Relaxed crystal structures

Li2AgFeO4 (I-4m2), relaxed in r2SCAN+U:
{"group": "I-4m2", "cell": {"a": 4.203, "c": 8.685}, "sites": [["Li", "2a", 0, 0, 0], ["Li", "2c", 0, 0.5, 0.25], ["Ag", "2b", 0, 0, 0.5], ["Fe", "2d", 0, 0.5, 0.75], ["O", "4e", 0, 0, 0.2531], ["O", "4f", 0, 0.5, 0.5198]]}

BeFeAlO4 (Imma), relaxed in r2SCAN+U:
{"group": "Imma", "cell": {"a": 5.57, "b": 5.585, "c": 7.904}, "sites": [["Fe", "4a", 0, 0, 0], ["Al", "4d", 0.25, 0.25, 0.75], ["Be", "4e", 0, 0.25, 0.3806], ["O", "8h", 0, -0.0132, 0.2525], ["O", "8i", 0.2559, 0.25, -0.0078]]}

Be6Fe2O9 (Cm), relaxed in r2SCAN+U:
{"group": "Cm", "cell": {"a": 4.78, "b": 8.281, "c": 7.137, "beta": 102.9}, "sites": [["Fe", "4b", 0.053, 0.3334, 0.158], ["Be", "2a", 0.8344, 0, 0.4836], ["Be", "4b", 0.8259, 0.3362, 0.4842], ["Be", "2a", 0.6019, 0, 0.7951], ["Be", "4b", 0.5977, 0.3345, 0.795], ["O", "2a", 0.676, 0, 0.0259], ["O", "4b", 0.6757, 0.3329, 0.0256], ["O", "2a", 0.4795, 0, 0.401], ["O", "4b", 0.4618, 0.3274, 0.4012], ["O", "2a", 0.9081, 0, 0.7155], ["O", "4b", 0.9049, 0.3345, 0.716]]}

Be6Al2O9 (Cm), relaxed in r2SCAN+U:
{"group": "Cm", "cell": {"a": 4.832, "b": 8.377, "c": 7.552, "beta": 115.16}, "sites": [["Al", "4b", 0.053, 0.3337, 0.158], ["Be", "2a", 0.6051, 0, 0.5086], ["Be", "4b", 0.6277, 0.3411, 0.5084], ["Be", "2a", 0.497, 0, 0.82], ["Be", "4b", 0.495, 0.335, 0.8242], ["O", "2a", 0.6388, 0, 0.058], ["O", "4b", 0.6612, 0.3269, 0.0615], ["O", "2a", 0.2465, 0, 0.4475], ["O", "4b", 0.2287, 0.3337, 0.4208], ["O", "2a", 0.7835, 0, 0.7475], ["O", "4b", 0.7756, 0.3308, 0.7462]]}

Be6Fe2O9 (Cm), relaxed in r2SCAN+U:
{"group": "Cm", "cell": {"a": 4.809, "b": 8.333, "c": 7.829, "beta": 114.16}, "sites": [["Fe", "4b", 0.058, 0.3338, 0.166], ["Be", "2a", 0.609, 0, 0.5142], ["Be", "4b", 0.6296, 0.34, 0.515], ["Be", "2a", 0.492, 0, 0.8139], ["Be", "4b", 0.4892, 0.335, 0.8167], ["O", "2a", 0.6443, 0, 0.0442], ["O", "4b", 0.6434, 0.3344, 0.0466], ["O", "2a", 0.2478, 0, 0.4527], ["O", "4b", 0.2385, 0.3333, 0.4381], ["O", "2a", 0.7788, 0, 0.7445], ["O", "4b", 0.7754, 0.3318, 0.7457]]}

FeAl2BO6 (Pmn21), relaxed in r2SCAN+U:
{"group": "Pmn2_1", "cell": {"a": 8.227, "b": 4.912, "c": 4.357}, "sites": [["Fe", "2a", 0, 0.2296, 0.235], ["Al", "4b", 0.1949, 0.7604, 0.2616], ["B", "2a", 0.5, 0.4069, 0.1759], ["O", "2a", 0, 0.5928, 1.0049], ["O", "4b", 0.1755, 0.069, 0.0346], ["O", "4b", 0.3519, 0.5531, 0.0442], ["O", "2a", 0.5, 0.15, -0.0062]]}
